Relaxed structures from a DFT study of these cases:
- a Ge dangling bond (backed by two Ge and one O) with added H near the interface of Al2O3 on Ge(001)
- a Ge dangling bond (backed by two Ge and one O) near the interface of Al2O3 on Ge(001)

They can include metastable forms and reference structures, such as a clean host or a free molecule. Learned potentials proposed many of the starting structures, and made any amorphous part.

A periodic cell (Al52Ge96H4O90), relaxed in r2SCAN:
242
Lattice="11.3521 0 0 0 11.3521 0 0.9681 0.4424 29.8057" pbc="T T T"
O 8.482 8.758 0.06
Ge 4.865 10.774 0.252
Ge 4.308 4.228 0.548
Ge 1.993 1.963 0.554
Ge 7.491 1.396 0.691
Ge 10.544 4.942 0.698
Ge 1.094 6.535 0.806
Ge 7.417 7.472 0.825
Ge 9.835 9.725 0.888
Ge 5.215 8.435 1.085
Ge 3.33 0.385 1.947
Ge 5.973 2.94 1.89
Ge 0.18 3.037 1.89
Ge 0.22 8.476 2.048
Ge 2.964 5.65 2.078
Ge 8.833 5.92 2.133
Ge 8.668 11.354 2.252
Ge 4.416 7.29 3.201
Ge 1.72 10.146 3.205
Ge 7.326 4.426 3.345
Ge 7.098 9.791 3.316
Ge 10.203 1.533 3.367
Ge 4.66 1.626 3.527
Ge 1.636 4.221 3.506
Ge 10.188 7.269 3.649
Ge 5.921 5.914 4.703
Ge 3.082 8.712 4.709
Ge 0.325 0.159 4.763
Ge 8.767 2.981 4.775
Ge 6.019 11.418 4.824
Ge 3.139 2.94 4.918
Ge 0.278 5.748 4.893
Ge 8.7 8.732 4.886
Ge 7.378 1.545 6.235
Ge 4.538 4.48 6.207
Ge 1.702 7.26 6.206
Ge 4.511 10.079 6.207
Ge 10.209 10.116 6.22
Ge 1.708 1.516 6.289
Ge 10.173 4.364 6.26
Ge 7.344 7.237 6.253
Ge 5.95 3.007 7.617
Ge 3.118 5.856 7.65
Ge 0.255 8.661 7.627
Ge 5.917 8.665 7.644
Ge 8.82 0.174 7.672
Ge 0.256 2.96 7.665
Ge 8.764 5.799 7.657
Ge 3.121 11.449 7.681
Ge 4.539 1.565 9.067
Ge 10.217 1.568 9.116
Ge 1.687 4.409 9.065
Ge 7.377 4.378 9.074
Ge 10.19 7.231 9.078
Ge 4.525 7.258 9.079
Ge 1.678 10.051 9.065
Ge 7.364 10.083 9.063
Ge 5.968 5.83 10.444
Ge 5.989 0.177 10.511
Ge 3.073 2.945 10.488
Ge 8.783 2.973 10.518
Ge 11.629 5.823 10.515
Ge 3.082 8.647 10.482
Ge 8.768 8.656 10.504
Ge 11.655 11.493 10.483
Ge 4.544 4.399 11.802
Ge 10.233 4.355 11.932
Ge 7.336 7.217 11.932
Ge 4.494 10.09 11.851
Ge 10.212 10.116 11.871
Ge 1.67 1.526 11.986
Ge 7.418 1.567 11.998
Ge 1.683 7.274 11.956
Ge 3.159 5.78 13.24
Ge 5.92 3.049 13.292
Ge 8.812 5.786 13.312
Ge 5.859 8.678 13.282
Ge 11.61 8.77 13.34
Ge 11.538 2.871 13.443
Ge 3.128 11.44 13.379
Ge 8.933 11.516 13.402
Ge 1.791 4.315 14.63
Ge 7.342 10.091 14.597
Ge 4.642 1.499 14.712
Ge 4.466 7.21 14.737
Ge 10.182 7.308 14.675
Ge 7.441 4.323 14.766
Ge 1.634 10.156 14.909
Ge 10.117 1.624 15.141
Ge 11.755 5.884 15.824
Ge 6.44 0.499 15.972
Ge 6.252 6.06 15.98
Ge 8.551 8.579 16.024
Ge 3.103 2.795 16.095
Ge 2.774 8.361 16.146
Ge 7.933 2.473 16.373
Ge 0.564 0.436 16.565
O 7.459 7.239 16.674
O 1.489 7.059 16.824
H 11.038 5.195 16.999
O 1.77 1.905 17.085
O 6.38 3.131 17.385
O 9.103 9.49 17.382
H 5.924 11.517 17.36
O 3.588 9.115 17.465
O 3.583 3.543 17.644
O 5.772 5.843 17.714
O 8.707 2.315 18.063
O 11.715 10.993 18.087
O 6.483 9.15 18.204
Al 5.253 4.218 18.394
Al 6.606 7.34 18.538
Al 1.849 3.132 18.57
Al 0.993 6.752 18.585
Al 4.787 9.168 18.688
O 1.687 5.079 18.815
Al 7.055 2.404 18.986
O 11.418 3.046 18.983
Al 8.35 9.361 18.99
O 5.78 1.274 19.241
O 1.276 8.316 19.199
O 10.754 6.198 19.336
O 8.141 7.564 19.398
Al 11.702 9.771 19.384
Al 9.874 2.21 19.535
O 5.066 7.668 19.577
O 6.619 3.95 19.736
O 4.371 4.76 19.832
O 10.066 9.153 19.84
O 4.459 10.382 19.933
Al 11.209 4.569 20.033
O 7.711 10.644 20.057
O 2.499 2.995 20.228
Al 6.026 11.281 20.228
Al 2.713 4.914 20.333
Al 9.787 7.424 20.333
O 8.115 1.876 20.357
O 10.273 0.684 20.56
O 9.778 3.727 20.686
O 1.364 10.687 20.703
Al 5.629 4.413 21.138
O 2.965 6.562 21.087
Al 3.101 10.463 21.095
O 1.068 4.951 21.289
Al 4.534 7.483 21.264
Al 8.559 11.652 21.352
Al 8.419 3.107 21.615
Al 11.627 0.432 21.661
O 5.657 6.11 21.712
O 11.177 7.366 21.723
O 8.782 6.962 21.836
Al 2.731 2.379 21.878
Al 1.406 6.6 21.929
O 3.453 0.638 22.032
O 3.519 8.978 22.016
O 6.263 11.5 22.009
O 4.585 3.281 22.074
O 6.246 8.496 22.129
O 0.976 1.883 22.339
Al 7.078 6.962 22.298
O 7.279 4.203 22.354
O 8.829 1.655 22.585
O 8.508 10.324 22.683
Al 4.91 0.587 23.08
Al 10.057 7.089 23.063
Al 6.766 9.86 23.118
O 11.28 10.883 23.171
O 2.589 3.238 23.508
O 1.73 6.689 23.593
Al 4.31 3.444 23.822
Al 3.859 9.053 23.77
O 5.114 10.364 23.893
O 7.383 6.426 23.979
Al 9.766 10.233 23.976
Al 0.914 2.676 24.069
Al 7.124 4.564 24.112
O 10.4 5.771 24.247
O 10.033 8.446 24.18
O 4.837 1.813 24.337
Al 8.882 1.811 24.299
O 10.309 2.875 24.449
O 4.44 7.595 24.426
O 5.318 4.754 24.546
O 7.387 2.739 24.586
Al 1.057 10.903 24.575
Al 12.153 5.905 24.738
O 2.592 9.992 24.665
O 7.144 9.104 24.85
O 9.033 11.541 25.013
O 1.342 1.219 25.08
O 0.896 4.221 25.202
Al 9.949 4.386 25.407
Al 4.92 6.323 25.449
Al 7.661 7.46 25.388
O 11.239 10.052 25.608
O 8.165 4.696 25.691
Al 10.755 8.242 25.945
Al 5.189 1.452 26.078
O 12.059 6.966 26.154
O 6.582 11.697 26.21
Al 7.325 3.212 26.339
Al 6.427 9.941 26.293
O 9.079 7.626 26.399
Al 3.241 10.124 26.385
O 3.744 0.546 26.485
O 6.343 6.91 26.516
O 2.786 3.08 26.7
O 3.786 5.868 26.728
Al 2.143 1.422 26.8
O 5.684 2.956 26.847
Al 8.404 11.645 26.759
O 8.529 2.118 26.926
Al 0.925 3.824 26.981
O 2.735 8.511 27.042
O 4.884 9.533 26.997
O 10.463 4.036 27.063
Al 2.185 6.811 27.294
O 7.917 9.915 27.35
O 1.713 10.951 27.261
O 11.951 2.15 27.515
Al 11.283 10.547 27.461
O 9.995 11.711 27.598
Al 3.481 4.342 27.652
O 10.749 8.872 27.673
Al 10.154 2.25 27.786
O 1.784 5.083 27.887
Al 9.021 8.629 27.956
Al 6.462 6.84 28.308
Al 3.921 8.626 28.456
H 5.257 11.141 28.661
O 6.025 5.28 28.898
O 8.094 7.347 28.861
O 2.622 1.325 29.02
O 2.803 7.201 29.006
Al 2.139 11.009 29.037
H 10.917 5.103 29.136
O 5.454 8.005 29.229
O 11.775 10.766 29.325
O 9.625 2.581 29.447
O 3.919 3.744 29.399
O 3.321 9.891 29.503
O 7.347 0.731 29.624
